Relaxed structures: NbVO5

In NbVO5, one O atom in 20 (site 3 of 4) was replaced by C or Ge. All runs used one cell of 28 atoms, in which the atoms and the lattice relaxed.

C substituting for O (site 3 of 4) in NbVO5 (Pnma), 1 in 20, spin-polarized, relaxed in HSE06:
28
Lattice="0 5.5431 0 0.0148 0 6.996 11.9623 0 0.0252" pbc="T T T"
O 11.938 2.776 0.078
O 11.938 5.539 0.078
O 2.388 1.386 0.245
V 7.806 4.157 0.212
Nb 0.682 1.386 1.128
C 5.13 1.386 1.106
O 7.505 2.791 1.129
O 7.505 5.523 1.129
O 11.068 1.386 2.321
O 1.456 2.79 2.439
O 1.456 5.524 2.439
Nb 6.804 1.386 2.507
V 1.838 4.157 3.322
O 8.528 1.386 3.384
O 6.014 0.004 3.492
O 6.014 2.768 3.492
O 3.551 4.157 3.642
V 10.202 1.386 3.781
Nb 5.249 4.157 4.57
O 10.57 0.013 4.651
O 10.57 2.759 4.651
O 0.951 4.157 4.78
O 4.433 2.788 5.798
O 6.81 4.157 5.823
O 4.433 5.527 5.798
Nb 11.277 4.157 5.973
V 4.014 1.386 6.621
O 9.497 4.157 6.737

C substituting for O (site 3 of 4) in NbVO5 (Pnma), 1 in 20, spin-polarized, relaxed in PBEsol:
28
Lattice="0 5.5648 0 0.0051 0 7.0214 11.9887 0 0.0087" pbc="T T T"
O 11.969 2.786 0.064
O 11.969 5.561 0.064
V 7.826 4.174 0.198
O 2.41 1.391 0.275
Nb 0.679 1.391 1.148
C 5.176 1.391 1.078
O 7.515 2.791 1.122
O 7.515 5.557 1.122
O 11.073 1.391 2.305
Nb 6.808 1.391 2.482
O 1.44 2.79 2.455
O 1.44 5.557 2.455
V 1.832 4.174 3.338
O 8.537 1.391 3.395
O 6.007 0.004 3.483
O 6.007 2.778 3.483
O 3.545 4.174 3.647
V 10.216 1.391 3.783
Nb 5.264 4.174 4.572
O 10.591 0.001 4.66
O 10.591 2.781 4.66
O 0.956 4.174 4.82
O 4.44 2.809 5.812
O 6.826 4.174 5.814
O 4.44 5.538 5.812
Nb 11.304 4.174 5.97
V 4.015 1.391 6.631
O 9.508 4.174 6.758

C substituting for O (site 3 of 4) in NbVO5 (Pnma), 1 in 20, spin-polarized, relaxed in r2SCAN:
28
Lattice="0 5.5684 0 0.0062 0 7.0181 11.9944 0 0.0106" pbc="T T T"
O 11.97 2.789 0.064
O 11.97 5.563 0.064
O 2.389 1.392 0.247
V 7.841 4.176 0.208
Nb 0.669 1.392 1.147
C 5.145 1.392 1.103
O 7.546 2.796 1.138
O 7.546 5.557 1.138
O 11.041 1.392 2.276
Nb 6.818 1.392 2.491
O 1.428 2.792 2.461
O 1.428 5.56 2.461
V 1.841 4.176 3.336
O 8.532 1.392 3.439
O 6.024 0.003 3.495
O 6.024 2.781 3.495
O 3.561 4.176 3.61
V 10.222 1.392 3.775
O 10.625 0.003 4.637
O 10.625 2.781 4.637
Nb 5.266 4.176 4.574
O 0.995 4.176 4.83
O 4.417 2.806 5.799
O 6.819 4.176 5.838
O 4.417 5.546 5.799
Nb 11.32 4.176 5.963
V 4.003 1.392 6.627
O 9.516 4.176 6.738

Ge substituting for O (site 3 of 4) in NbVO5 (Pnma), 1 in 20, spin-polarized, relaxed in HSE06:
28
Lattice="0 5.6186 0 0.0521 0 7.1288 11.7824 0 0.089" pbc="T T T"
O 0.058 0.026 0.166
O 0.058 2.794 0.166
V 7.607 4.219 0.28
O 2.558 1.41 0.692
O 6.96 0.177 1.133
O 6.96 2.643 1.133
Nb 0.732 1.41 1.326
O 10.866 1.41 2.556
O 1.305 2.832 2.626
O 1.305 5.606 2.626
Nb 6.773 1.41 2.763
V 1.738 4.219 3.484
O 5.835 0.026 3.554
O 8.359 1.41 3.642
O 5.835 2.794 3.554
O 3.419 4.219 3.643
V 10.12 1.41 4.075
Nb 5.135 4.219 4.684
O 10.468 0.047 4.933
O 10.468 2.773 4.933
O 0.98 4.219 5.007
O 4.171 2.844 5.804
O 4.171 5.595 5.804
O 6.549 4.219 5.888
Nb 11.197 4.219 6.367
V 3.865 1.41 6.618
Ge 6.53 1.41 6.848
O 9.458 4.219 7.053

Ge substituting for O (site 3 of 4) in NbVO5 (Pnma), 1 in 20, spin-polarized, relaxed in PBEsol:
28
Lattice="0 5.607 0 0.0706 0 7.1199 11.8473 0 0.1189" pbc="T T T"
V 7.625 4.211 0.23
O 11.845 0.014 0.29
O 11.845 2.8 0.29
O 2.546 1.407 0.642
O 7.117 0.115 1.14
O 7.117 2.699 1.14
Nb 0.682 1.407 1.297
O 10.936 1.407 2.592
O 1.325 2.831 2.611
O 1.325 5.59 2.611
Nb 6.838 1.407 2.736
V 1.745 4.211 3.475
O 5.904 0.025 3.578
O 5.904 2.789 3.578
O 8.406 1.407 3.66
O 3.48 4.211 3.658
V 10.156 1.407 4.108
Nb 5.121 4.211 4.632
O 10.504 0.026 4.989
O 10.504 2.788 4.989
O 0.974 4.211 5.021
O 4.249 2.828 5.85
O 4.249 5.594 5.85
O 6.634 4.211 5.963
Nb 11.251 4.211 6.319
V 3.978 1.407 6.707
Ge 6.618 1.407 6.831
O 9.397 4.211 7.072

Ge substituting for O (site 3 of 4) in NbVO5 (Pnma), 1 in 20, spin-polarized, relaxed in r2SCAN:
28
Lattice="0 5.6288 0 0.0501 0 7.1396 11.7842 0 0.0857" pbc="T T T"
O 0.058 0.027 0.158
O 0.058 2.798 0.158
V 7.598 4.227 0.255
O 2.583 1.413 0.71
O 7.012 0.162 1.149
O 7.012 2.663 1.149
Nb 0.714 1.413 1.317
O 10.815 1.413 2.507
O 1.268 2.827 2.649
O 1.268 5.627 2.649
Nb 6.785 1.413 2.765
V 1.732 4.227 3.491
O 5.834 0.027 3.569
O 5.834 2.798 3.569
O 3.435 4.227 3.594
O 8.353 1.413 3.709
V 10.125 1.413 4.061
Nb 5.108 4.227 4.674
O 10.508 0.03 4.913
O 10.508 2.795 4.913
O 1.035 4.227 5.052
O 4.124 2.847 5.811
O 4.124 5.607 5.811
O 6.528 4.227 5.928
Nb 11.192 4.227 6.339
V 3.888 1.413 6.657
Ge 6.549 1.413 6.875
O 9.428 4.227 7.038
